Relaxed structures from a DFT study of these cases:
- the reaction Hf(NMe2)4 → Hf(NMe2)3* + NMe2* (Hf(NMe2)4 = tetrakis(dimethylamido)hafnium) on bare Mo(110)
- the reaction Hf(NMe2)4 → C8H23HfN4* + H* (by C-H scission; Hf(NMe2)4 = tetrakis(dimethylamido)hafnium) on bare Mo(110)
- tetrakis(dimethylamido)hafnium adsorbed on bare Mo(110)

They can include metastable forms and reference structures, such as a clean host or a free molecule. Learned potentials proposed many of the starting structures, and made any amorphous part.

A slab (C8H24HfMo64N4), relaxed in r2SCAN+rVV10 with the first 32 atoms held:
101
Lattice="10.8912 0 0 -3.6304 10.2683 0 0 0 30" pbc="T T F"
Mo 0.908 1.284 6
Mo 3.63 1.284 6
Mo 6.353 1.284 6
Mo 9.076 1.284 6
Mo 0 3.851 6
Mo 2.723 3.851 6
Mo 5.446 3.851 6
Mo 8.168 3.851 6
Mo -0.908 6.418 6
Mo 1.815 6.418 6
Mo 4.538 6.418 6
Mo 7.261 6.418 6
Mo -1.815 8.985 6
Mo 0.908 8.985 6
Mo 3.63 8.985 6
Mo 6.353 8.985 6
Mo 0 0 8.223
Mo 2.723 0 8.223
Mo 5.446 0 8.223
Mo 8.168 0 8.223
Mo -0.908 2.567 8.223
Mo 1.815 2.567 8.223
Mo 4.538 2.567 8.223
Mo 7.261 2.567 8.223
Mo -1.815 5.134 8.223
Mo 0.908 5.134 8.223
Mo 3.63 5.134 8.223
Mo 6.353 5.134 8.223
Mo -2.723 7.701 8.223
Mo 0 7.701 8.223
Mo 2.723 7.701 8.223
Mo 5.446 7.701 8.223
Mo 3.635 1.28 10.443
Mo 0.001 3.852 10.449
Mo 1.84 6.401 10.449
Mo 7.266 6.414 10.443
Mo -1.817 8.986 10.444
Mo 3.63 8.983 10.449
Mo 0.91 1.281 10.454
Mo 6.349 1.287 10.453
Mo 9.079 1.281 10.456
Mo 2.705 3.86 10.462
Mo 5.427 3.864 10.462
Mo 8.164 3.854 10.452
Mo -0.887 6.407 10.463
Mo 4.522 6.431 10.461
Mo 0.924 8.969 10.463
Mo 6.355 8.983 10.453
Mo 1.798 2.536 12.549
Mo 0.015 7.691 12.544
Mo 5.469 7.728 12.549
Mo 5.434 0.017 12.571
Mo 8.172 0.021 12.572
Mo 4.551 2.536 12.581
Mo 7.277 2.556 12.584
Mo 9.964 2.555 12.571
Mo 6.388 5.132 12.579
Mo 9.058 5.141 12.573
Mo -2.716 7.724 12.571
Mo -3.616 10.257 12.592
Mo -0.926 10.254 12.572
Mo 3.615 5.145 12.72
Mo 0.892 5.097 12.753
Mo 2.749 7.729 12.757
H 4.921 2.798 14.794
H 6.267 4.724 14.793
N 4.139 4.776 14.928
N 0.466 5.057 15.04
H -1.653 5.301 15.037
N 2.638 8.138 15.043
H 3.151 2.903 15.095
H 5.559 6.348 15.1
H 1.667 10.036 15.065
H -0.735 6.806 15.216
H 0.579 8.65 15.225
H 1.245 3.094 15.303
H -0.511 3.194 15.329
C 4.107 3.371 15.318
C 5.449 5.288 15.319
Hf 2.38 6.013 15.257
H 4.751 8.093 15.298
H 4.041 9.701 15.345
C -0.742 5.749 15.493
C 1.567 9.022 15.508
C 0.411 3.713 15.635
C 3.879 8.652 15.64
H 4.328 3.226 16.385
H 5.661 5.126 16.385
H -0.871 5.655 16.581
H 1.611 9.159 16.598
H 0.43 3.772 16.734
H 3.834 8.602 16.738
H 0.857 7.054 17.24
N 2.602 5.852 17.309
H 4.272 4.7 17.836
C 1.532 6.581 17.965
C 3.458 5.252 18.301
H 0.908 5.927 18.595
H 1.915 7.389 18.609
H 2.906 4.551 18.947
H 3.906 6.009 18.964

A slab (C8H24HfMo64N4), relaxed in r2SCAN+rVV10 with the first 32 atoms held:
101
Lattice="10.8912 0 0 -3.6304 10.2683 0 0 0 30" pbc="T T F"
Mo 0.908 1.284 6
Mo 3.63 1.284 6
Mo 6.353 1.284 6
Mo 9.076 1.284 6
Mo 0 3.851 6
Mo 2.723 3.851 6
Mo 5.446 3.851 6
Mo 8.168 3.851 6
Mo -0.908 6.418 6
Mo 1.815 6.418 6
Mo 4.538 6.418 6
Mo 7.261 6.418 6
Mo -1.815 8.985 6
Mo 0.908 8.985 6
Mo 3.63 8.985 6
Mo 6.353 8.985 6
Mo 0 0 8.223
Mo 2.723 0 8.223
Mo 5.446 0 8.223
Mo 8.168 0 8.223
Mo -0.908 2.567 8.223
Mo 1.815 2.567 8.223
Mo 4.538 2.567 8.223
Mo 7.261 2.567 8.223
Mo -1.815 5.134 8.223
Mo 0.908 5.134 8.223
Mo 3.63 5.134 8.223
Mo 6.353 5.134 8.223
Mo -2.723 7.701 8.223
Mo 0 7.701 8.223
Mo 2.723 7.701 8.223
Mo 5.446 7.701 8.223
Mo 0.904 1.286 10.448
Mo 9.077 1.284 10.442
Mo 2.719 3.849 10.448
Mo -0.908 6.417 10.446
Mo 1.825 6.416 10.442
Mo -1.816 8.986 10.445
Mo 6.35 8.985 10.444
Mo 3.629 1.287 10.453
Mo 6.355 1.286 10.453
Mo 0.004 3.849 10.45
Mo 5.445 3.849 10.454
Mo 8.168 3.847 10.453
Mo 4.522 6.43 10.472
Mo 7.245 6.429 10.465
Mo 0.925 8.973 10.464
Mo 3.644 8.972 10.478
Mo -0.027 7.687 12.54
Mo -0.001 0.009 12.568
Mo 2.693 0.028 12.568
Mo 5.428 0.025 12.589
Mo 7.279 2.549 12.579
Mo 1.831 2.562 12.596
Mo 4.518 2.58 12.575
Mo 9.966 2.576 12.589
Mo -1.789 5.103 12.572
Mo 0.911 5.128 12.576
Mo 3.586 5.146 12.581
Mo 6.372 5.1 12.585
Mo -2.689 7.706 12.559
Mo 4.579 10.261 12.592
Mo 2.747 7.702 12.787
Mo 5.425 7.71 12.764
H 0.806 9.883 14.539
H 7.146 5.337 14.643
H 6.177 0.061 14.878
H 5.344 5.21 14.879
N 6.11 7.191 14.863
H 8.228 7.464 14.898
N 2.121 8.236 14.903
H 0.091 7.622 15.074
C 1.735 9.625 15.133
C 6.242 5.773 15.162
H 7.264 8.929 15.262
H 1.29 6.341 15.356
C 7.303 7.85 15.397
H 9.915 0.473 15.508
C 1.085 7.397 15.514
Hf 4.228 8.087 15.552
H 3.156 5.242 15.682
H 8.756 1.576 16.223
H 6.429 5.58 16.227
H 1.44 9.83 16.169
C 9.277 0.62 16.381
H 7.441 7.622 16.465
N 4.706 9.798 16.534
H 1.005 7.594 16.594
C 3.41 5.364 16.742
H 4.144 4.583 16.99
N 3.928 6.691 17.015
H 9.912 0.724 17.273
H 2.499 5.157 17.323
H 6.85 0.728 17.457
C 3.79 10.073 17.631
H 3.07 9.257 17.767
C 4.323 6.81 18.403
H 4.777 7.782 18.602
H 4.329 10.188 18.583
H 5.059 6.038 18.672
H 3.466 6.686 19.083

A slab (C8H24HfMo64N4), relaxed in r2SCAN+rVV10 with the first 32 atoms held:
101
Lattice="10.8912 0 0 -3.6304 10.2683 0 0 0 30" pbc="T T F"
Mo 0.908 1.284 6
Mo 3.63 1.284 6
Mo 6.353 1.284 6
Mo 9.076 1.284 6
Mo 0 3.851 6
Mo 2.723 3.851 6
Mo 5.446 3.851 6
Mo 8.168 3.851 6
Mo -0.908 6.418 6
Mo 1.815 6.418 6
Mo 4.538 6.418 6
Mo 7.261 6.418 6
Mo -1.815 8.985 6
Mo 0.908 8.985 6
Mo 3.63 8.985 6
Mo 6.353 8.985 6
Mo 0 0 8.223
Mo 2.723 0 8.223
Mo 5.446 0 8.223
Mo 8.168 0 8.223
Mo -0.908 2.567 8.223
Mo 1.815 2.567 8.223
Mo 4.538 2.567 8.223
Mo 7.261 2.567 8.223
Mo -1.815 5.134 8.223
Mo 0.908 5.134 8.223
Mo 3.63 5.134 8.223
Mo 6.353 5.134 8.223
Mo -2.723 7.701 8.223
Mo 0 7.701 8.223
Mo 2.723 7.701 8.223
Mo 5.446 7.701 8.223
Mo 3.629 1.282 10.448
Mo -0.004 3.855 10.442
Mo 1.818 6.415 10.443
Mo 7.262 6.418 10.449
Mo 3.627 8.988 10.444
Mo 0.925 1.272 10.462
Mo 6.357 1.282 10.452
Mo 9.094 1.27 10.462
Mo 8.174 3.848 10.452
Mo 2.722 3.851 10.453
Mo 5.442 3.852 10.458
Mo -0.923 6.433 10.463
Mo 4.535 6.42 10.453
Mo -1.839 9.003 10.453
Mo 0.888 8.993 10.463
Mo 6.369 8.97 10.463
Mo 1.836 2.594 12.547
Mo -0.008 7.713 12.546
Mo 8.129 0.001 12.577
Mo 4.553 2.571 12.575
Mo 7.245 2.576 12.585
Mo 9.967 2.594 12.579
Mo -1.798 5.122 12.576
Mo 0.93 5.147 12.568
Mo 3.616 5.146 12.591
Mo 6.346 5.113 12.566
Mo 2.716 7.684 12.579
Mo 5.416 7.683 12.553
Mo 1.837 10.265 12.564
Mo 8.136 7.677 12.743
Mo -3.624 10.263 12.723
Mo 2.737 0.025 12.765
H 9.625 2.346 14.743
N 10.405 0.37 14.938
H -1.813 5.295 14.932
N 3.153 0.016 15.03
H 8.277 0.408 14.972
H 0.506 2.249 15.085
N 8.206 7.237 15.063
H 6.761 5.69 15.223
H -0.652 6.619 15.194
H 0.501 8.408 15.238
H 5.368 9.068 15.21
C -0.458 1.784 15.293
H 4.276 1.792 15.3
H 2.531 2.031 15.318
H 6.086 7.314 15.266
Hf -2.394 9.356 15.263
H 1.582 9.792 15.265
C -1.655 6.274 15.445
C 5.497 10.124 15.437
C 3.324 1.346 15.628
C 6.937 6.715 15.592
C 0.585 9.44 15.588
H 10.174 1.951 16.347
H 9.033 0.003 16.523
H -1.698 6.035 16.518
H 3.339 1.282 16.725
H 6.946 6.68 16.69
H 0.555 9.456 16.688
N -2.461 9.444 17.346
H 1.038 1.286 17.382
H -2.212 7.407 17.818
C 1.032 0.431 18.059
C -2.353 8.37 18.308
H 0.097 0.472 18.64
H 1.857 0.581 18.774
H 7.639 8.295 18.94
H -1.499 8.522 18.987

A slab (C8H24HfMo64N4), relaxed in r2SCAN+rVV10 with the first 32 atoms held:
101
Lattice="10.8912 0 0 -3.6304 10.2683 0 0 0 30" pbc="T T F"
Mo 0.908 1.284 6
Mo 3.63 1.284 6
Mo 6.353 1.284 6
Mo 9.076 1.284 6
Mo 0 3.851 6
Mo 2.723 3.851 6
Mo 5.446 3.851 6
Mo 8.168 3.851 6
Mo -0.908 6.418 6
Mo 1.815 6.418 6
Mo 4.538 6.418 6
Mo 7.261 6.418 6
Mo -1.815 8.985 6
Mo 0.908 8.985 6
Mo 3.63 8.985 6
Mo 6.353 8.985 6
Mo 0 0 8.223
Mo 2.723 0 8.223
Mo 5.446 0 8.223
Mo 8.168 0 8.223
Mo -0.908 2.567 8.223
Mo 1.815 2.567 8.223
Mo 4.538 2.567 8.223
Mo 7.261 2.567 8.223
Mo -1.815 5.134 8.223
Mo 0.908 5.134 8.223
Mo 3.63 5.134 8.223
Mo 6.353 5.134 8.223
Mo -2.723 7.701 8.223
Mo 0 7.701 8.223
Mo 2.723 7.701 8.223
Mo 5.446 7.701 8.223
Mo 0.003 3.847 10.445
Mo 5.449 3.853 10.431
Mo -0.899 6.413 10.445
Mo 1.816 6.416 10.441
Mo 0.915 8.984 10.449
Mo 0.898 1.281 10.452
Mo 3.63 1.283 10.46
Mo 6.331 1.301 10.468
Mo 9.07 1.284 10.451
Mo 2.738 3.839 10.463
Mo 8.153 3.851 10.461
Mo 4.555 6.423 10.457
Mo 7.249 6.433 10.457
Mo -1.811 8.984 10.459
Mo 3.645 8.98 10.453
Mo 6.349 8.987 10.456
Mo 2.696 7.679 12.543
Mo -0.921 10.253 12.547
Mo 8.189 0.005 12.552
Mo 10.881 0.011 12.586
Mo -0.902 2.56 12.587
Mo 1.78 2.563 12.589
Mo 7.251 2.626 12.594
Mo -1.784 5.12 12.573
Mo 0.901 5.13 12.59
Mo 3.6 5.072 12.551
Mo -2.695 7.712 12.55
Mo 0.014 7.68 12.588
Mo 1.839 10.243 12.604
Mo 6.361 5.176 12.664
Mo 5.459 7.649 12.725
Mo 4.538 2.564 12.754
N 6.011 6.386 14.668
H 4.801 8.196 14.654
H 4.85 0.07 14.772
N 4.504 2.169 14.981
H 8.114 6.497 14.963
H 3.911 6.659 14.995
H 6.319 1.071 15.13
C 4.865 7.16 15.15
H 2.716 1.047 15.209
H 2.489 2.805 15.211
C 5.252 0.962 15.33
Hf 5.535 4.084 15.3
H 8.882 4.442 15.286
C 7.193 6.866 15.426
H 7.228 7.962 15.441
C 3.156 2.002 15.538
H 2.55 4.915 15.659
H 9.211 2.864 15.993
C 8.663 3.806 16.146
H 4.971 7.416 16.21
N 7.241 3.581 16.274
H 5.112 0.686 16.385
H 7.165 6.501 16.462
H 3.184 2.006 16.639
C 2.904 5.071 16.684
N 4.315 4.765 16.814
H 2.696 6.123 16.939
H 9.068 4.29 17.048
H 7.433 1.724 17.28
C 6.973 2.713 17.413
H 2.29 4.448 17.351
H 5.896 2.562 17.558
C 4.771 5.095 18.15
H 7.368 3.143 18.344
H 5.844 4.933 18.254
H 4.569 6.151 18.388
H 4.257 4.495 18.917

A slab (C8H24HfMo64N4), relaxed in r2SCAN+rVV10 with the first 32 atoms held:
101
Lattice="10.8912 0 0 -3.6304 10.2683 0 0 0 30" pbc="T T F"
Mo 0.908 1.284 6
Mo 3.63 1.284 6
Mo 6.353 1.284 6
Mo 9.076 1.284 6
Mo 0 3.851 6
Mo 2.723 3.851 6
Mo 5.446 3.851 6
Mo 8.168 3.851 6
Mo -0.908 6.418 6
Mo 1.815 6.418 6
Mo 4.538 6.418 6
Mo 7.261 6.418 6
Mo -1.815 8.985 6
Mo 0.908 8.985 6
Mo 3.63 8.985 6
Mo 6.353 8.985 6
Mo 0 0 8.223
Mo 2.723 0 8.223
Mo 5.446 0 8.223
Mo 8.168 0 8.223
Mo -0.908 2.567 8.223
Mo 1.815 2.567 8.223
Mo 4.538 2.567 8.223
Mo 7.261 2.567 8.223
Mo -1.815 5.134 8.223
Mo 0.908 5.134 8.223
Mo 3.63 5.134 8.223
Mo 6.353 5.134 8.223
Mo -2.723 7.701 8.223
Mo 0 7.701 8.223
Mo 2.723 7.701 8.223
Mo 5.446 7.701 8.223
Mo 6.355 1.285 10.447
Mo 9.091 1.305 10.426
Mo 2.73 3.835 10.444
Mo -0.924 6.419 10.443
Mo 6.354 8.986 10.448
Mo 0.912 1.277 10.457
Mo 3.662 1.262 10.469
Mo 0.004 3.855 10.454
Mo 5.445 3.858 10.452
Mo 8.162 3.853 10.456
Mo 1.813 6.414 10.45
Mo 4.513 6.427 10.456
Mo 7.23 6.439 10.469
Mo -1.808 8.987 10.452
Mo 0.925 8.965 10.456
Mo 3.629 8.983 10.456
Mo 8.182 0.023 12.527
Mo 0.87 5.081 12.504
Mo 0.01 0.014 12.587
Mo 2.753 0.007 12.574
Mo 1.823 2.56 12.585
Mo 4.529 2.594 12.569
Mo 7.271 2.578 12.585
Mo 9.971 2.551 12.571
Mo 3.672 5.085 12.604
Mo 9.067 5.139 12.585
Mo 6.35 5.164 12.574
Mo -2.695 7.702 12.569
Mo -0.059 7.721 12.6
Mo 2.67 7.627 12.667
Mo 5.526 0.05 12.801
Mo 5.467 7.795 12.799
H 3.847 5.651 14.845
N 2.333 7.138 14.917
H 0.401 8.021 14.851
N 5.785 0.379 15.001
H 7.432 1.732 14.985
H 2.184 5.026 15.04
N 5.68 8.157 14.997
H 6.346 10.181 14.984
H 5.828 2.507 15.141
H 0.414 6.249 15.071
Hf 3.545 8.874 15.116
H 7.65 8.968 15.125
C 2.871 5.837 15.325
C 0.93 7.183 15.337
C 6.429 1.628 15.431
C 6.615 9.207 15.427
H 5.526 6.081 15.465
H 0.278 9.752 15.47
H 3.978 1.216 15.714
H 7.11 6.78 15.727
C 4.556 0.287 15.811
C 6.034 6.978 15.811
H 3.044 5.761 16.408
H 0.81 7.334 16.42
H 6.541 1.661 16.524
H 6.614 9.318 16.52
H 4.799 0.128 16.871
H 5.784 7.148 16.869
H 8.396 0.369 17.05
N 3.563 8.899 17.195
H 2.422 7.24 17.79
C 4.31 9.982 17.803
C 2.988 8.066 18.221
H 7.301 0.351 18.436
H 5.128 9.611 18.441
H 3.76 7.632 18.878
H 2.302 8.633 18.873

A slab (C8H24HfMo64N4), relaxed in r2SCAN+rVV10 with the first 32 atoms held:
101
Lattice="10.8912 0 0 -3.6304 10.2683 0 0 0 30" pbc="T T F"
Mo 0.908 1.284 6
Mo 3.63 1.284 6
Mo 6.353 1.284 6
Mo 9.076 1.284 6
Mo 0 3.851 6
Mo 2.723 3.851 6
Mo 5.446 3.851 6
Mo 8.168 3.851 6
Mo -0.908 6.418 6
Mo 1.815 6.418 6
Mo 4.538 6.418 6
Mo 7.261 6.418 6
Mo -1.815 8.985 6
Mo 0.908 8.985 6
Mo 3.63 8.985 6
Mo 6.353 8.985 6
Mo 0 0 8.223
Mo 2.723 0 8.223
Mo 5.446 0 8.223
Mo 8.168 0 8.223
Mo -0.908 2.567 8.223
Mo 1.815 2.567 8.223
Mo 4.538 2.567 8.223
Mo 7.261 2.567 8.223
Mo -1.815 5.134 8.223
Mo 0.908 5.134 8.223
Mo 3.63 5.134 8.223
Mo 6.353 5.134 8.223
Mo -2.723 7.701 8.223
Mo 0 7.701 8.223
Mo 2.723 7.701 8.223
Mo 5.446 7.701 8.223
Mo 0.897 1.27 10.425
Mo 3.627 1.28 10.441
Mo -0.001 3.846 10.442
Mo 2.723 3.851 10.445
Mo 5.447 3.854 10.442
Mo 1.818 6.421 10.441
Mo 4.548 6.431 10.423
Mo 6.324 1.304 10.487
Mo 9.066 1.287 10.458
Mo 8.169 3.85 10.461
Mo -0.878 6.397 10.487
Mo 7.27 6.414 10.457
Mo -1.81 8.977 10.456
Mo 0.907 8.985 10.461
Mo 3.624 8.992 10.455
Mo 6.353 8.984 10.453
Mo 1.799 2.546 12.545
Mo 3.648 5.155 12.543
Mo 0.005 0.008 12.575
Mo -0.904 2.559 12.574
Mo 7.265 2.568 12.591
Mo 6.35 5.144 12.572
Mo 9.072 5.134 12.589
Mo -0.003 7.708 12.588
Mo 2.73 7.703 12.57
Mo 5.442 7.694 12.573
Mo 8.164 7.707 12.592
Mo -0.915 10.265 12.571
Mo 1.818 10.259 12.587
Mo 4.544 10.263 12.592
Mo 4.47 2.611 12.795
Mo 0.976 5.087 12.801
N 4.641 2.519 14.959
H 6.778 2.569 15.022
N 0.816 5.173 14.964
H -1.316 5.1 15.062
H 5.419 0.548 15.188
H 3.643 0.666 15.227
H -0.487 3.516 15.216
H 5.964 4.161 15.208
H 1.793 7.04 15.225
H 0.016 7.133 15.203
H 1.526 0.833 15.331
Hf 2.736 3.855 15.269
H 3.897 6.912 15.324
C 4.562 1.168 15.526
C 5.895 3.099 15.451
C -0.423 4.575 15.472
C 0.884 6.525 15.532
C 1.283 1.206 16.329
C 4.172 6.53 16.31
H 0.186 1.163 16.422
H 5.269 6.593 16.375
N 1.768 2.557 16.516
H 5.985 2.981 16.54
N 3.716 5.168 16.49
H 4.601 1.199 16.625
H -0.492 4.678 16.564
H 0.857 6.492 16.632
H 1.706 0.516 17.076
H 3.755 7.201 17.077
C 1.355 3.05 17.82
C 4.176 4.664 17.774
H 3.949 3.602 17.895
H 1.597 4.108 17.946
H 5.264 4.784 17.873
H 0.27 2.941 17.953
H 1.839 2.493 18.637
H 3.712 5.206 18.613

A slab (C8H24HfMo64N4), relaxed in r2SCAN+rVV10 with the first 32 atoms held:
101
Lattice="10.8912 0 0 -3.6304 10.2683 0 0 0 30" pbc="T T F"
Mo 0.908 1.284 6
Mo 3.63 1.284 6
Mo 6.353 1.284 6
Mo 9.076 1.284 6
Mo 0 3.851 6
Mo 2.723 3.851 6
Mo 5.446 3.851 6
Mo 8.168 3.851 6
Mo -0.908 6.418 6
Mo 1.815 6.418 6
Mo 4.538 6.418 6
Mo 7.261 6.418 6
Mo -1.815 8.985 6
Mo 0.908 8.985 6
Mo 3.63 8.985 6
Mo 6.353 8.985 6
Mo 0 0 8.223
Mo 2.723 0 8.223
Mo 5.446 0 8.223
Mo 8.168 0 8.223
Mo -0.908 2.567 8.223
Mo 1.815 2.567 8.223
Mo 4.538 2.567 8.223
Mo 7.261 2.567 8.223
Mo -1.815 5.134 8.223
Mo 0.908 5.134 8.223
Mo 3.63 5.134 8.223
Mo 6.353 5.134 8.223
Mo -2.723 7.701 8.223
Mo 0 7.701 8.223
Mo 2.723 7.701 8.223
Mo 5.446 7.701 8.223
Mo 2.726 3.849 10.445
Mo 0.001 3.852 10.446
Mo 8.161 3.861 10.432
Mo 1.823 6.41 10.439
Mo 0.894 8.985 10.444
Mo 3.642 8.983 10.45
Mo 0.927 1.271 10.468
Mo 3.629 1.289 10.457
Mo 6.356 1.282 10.453
Mo 9.095 1.265 10.459
Mo 5.436 3.855 10.46
Mo -0.923 6.431 10.464
Mo 4.537 6.421 10.454
Mo 7.26 6.418 10.456
Mo -1.832 9.006 10.46
Mo 6.377 8.968 10.466
Mo 0.001 7.692 12.535
Mo 5.471 0.002 12.576
Mo 1.809 2.548 12.634
Mo 4.491 2.598 12.57
Mo 7.243 2.563 12.599
Mo 9.941 2.611 12.556
Mo 0.918 5.146 12.557
Mo 3.603 5.134 12.603
Mo 6.328 5.104 12.555
Mo 9.084 5.098 12.589
Mo 2.747 7.675 12.574
Mo 5.424 7.704 12.583
Mo 4.536 10.259 12.593
Mo 8.151 7.673 12.726
Mo -0.808 10.258 12.726
Mo 0.009 0.005 12.769
H 6.883 0.912 13.714
C 0.183 1.797 14.376
H -0.637 2.498 14.698
H 1.124 2.257 14.77
N -0.076 0.475 14.912
H 8.686 5.207 14.886
N 8.154 7.268 15.03
N -0.177 10.106 14.984
H 0.499 8.093 15.133
H 8.743 0.825 15.197
H -0.842 6.324 15.214
H 6.094 7.762 15.213
Hf -2.15 9.325 15.214
H 6.44 6.033 15.264
H 1.781 9.283 15.266
H 4.739 1.486 15.368
H 3.024 1.875 15.409
C -1.896 6.141 15.422
C 0.73 9.091 15.534
C 6.813 7.019 15.578
C 9.603 0.406 15.736
C 3.752 1.104 15.668
H 5.747 9.639 15.987
H -2.021 5.894 16.486
H 0.654 9.061 16.632
H 9.744 0.967 16.666
H 6.821 7.048 16.678
H 3.751 0.962 16.756
H 1.068 1.367 17.267
N -2.22 9.558 17.28
H -1.782 7.548 17.733
C 1.209 0.544 17.973
C -1.973 8.499 18.235
H 0.327 0.511 18.632
H 2.07 0.801 18.609
H -2.829 8.351 18.913
H -1.099 8.715 18.87

A slab (C8H24HfMo64N4), relaxed in r2SCAN+rVV10 with the first 32 atoms held:
101
Lattice="10.8912 0 0 -3.6304 10.2683 0 0 0 30" pbc="T T F"
Mo 0.908 1.284 6
Mo 3.63 1.284 6
Mo 6.353 1.284 6
Mo 9.076 1.284 6
Mo 0 3.851 6
Mo 2.723 3.851 6
Mo 5.446 3.851 6
Mo 8.168 3.851 6
Mo -0.908 6.418 6
Mo 1.815 6.418 6
Mo 4.538 6.418 6
Mo 7.261 6.418 6
Mo -1.815 8.985 6
Mo 0.908 8.985 6
Mo 3.63 8.985 6
Mo 6.353 8.985 6
Mo 0 0 8.223
Mo 2.723 0 8.223
Mo 5.446 0 8.223
Mo 8.168 0 8.223
Mo -0.908 2.567 8.223
Mo 1.815 2.567 8.223
Mo 4.538 2.567 8.223
Mo 7.261 2.567 8.223
Mo -1.815 5.134 8.223
Mo 0.908 5.134 8.223
Mo 3.63 5.134 8.223
Mo 6.353 5.134 8.223
Mo -2.723 7.701 8.223
Mo 0 7.701 8.223
Mo 2.723 7.701 8.223
Mo 5.446 7.701 8.223
Mo 0.904 1.285 10.447
Mo 6.355 1.286 10.45
Mo 9.088 1.295 10.42
Mo 2.722 3.847 10.447
Mo 8.171 3.846 10.446
Mo -1.802 8.99 10.444
Mo 3.643 1.278 10.463
Mo 0.009 3.858 10.452
Mo 5.443 3.856 10.452
Mo -0.916 6.426 10.453
Mo 1.817 6.416 10.45
Mo 4.515 6.437 10.458
Mo 7.247 6.43 10.466
Mo 0.925 8.965 10.462
Mo 3.621 8.977 10.455
Mo 6.361 8.97 10.474
Mo 6.345 5.122 12.54
Mo 0.001 0.027 12.565
Mo 8.163 0.008 12.596
Mo 1.818 2.573 12.59
Mo 4.501 2.61 12.579
Mo 7.288 2.55 12.571
Mo 9.965 2.552 12.585
Mo -1.8 5.112 12.57
Mo 0.898 5.103 12.56
Mo 3.632 5.122 12.576
Mo -0.052 7.701 12.564
Mo -0.923 10.265 12.568
Mo 5.435 0.061 12.699
Mo 2.746 7.639 12.72
Mo 8.15 7.638 12.656
Mo 5.459 7.797 12.749
N 6.93 7.635 14.46
H 6.58 5.535 14.776
N 5.282 0.42 14.944
H 7.129 9.727 14.865
H 4.85 2.51 15.049
H 0.435 7.433 14.991
N 2.557 7.471 15.032
Hf 3.406 9.429 15.045
H 6.591 2.094 15.095
H 0.055 9.329 15.25
H 3.776 5.732 15.294
C 7.015 6.419 15.276
H 3.248 0.765 15.4
C 5.594 1.771 15.42
H 1.2 5.881 15.351
C 7.206 8.753 15.371
H 8.052 6.167 15.535
C 1.277 6.966 15.515
C 4.036 0.025 15.613
H 4.591 7.251 15.599
C 3.624 6.737 15.723
H 9.065 1.502 15.84
H -2.676 8.67 15.797
H 6.453 6.536 16.216
H 6.473 8.788 16.19
H 5.567 1.818 16.519
H 1.146 7.16 16.592
H 0.535 10.246 16.706
N 4.389 10.163 16.687
C 8.915 1.024 16.811
H 3.409 6.632 16.795
H 9.903 0.718 17.19
H 8.517 1.775 17.511
H 3.464 8.682 17.87
C 4.192 9.498 17.958
H 5.126 9.062 18.35
H 3.809 10.189 18.723
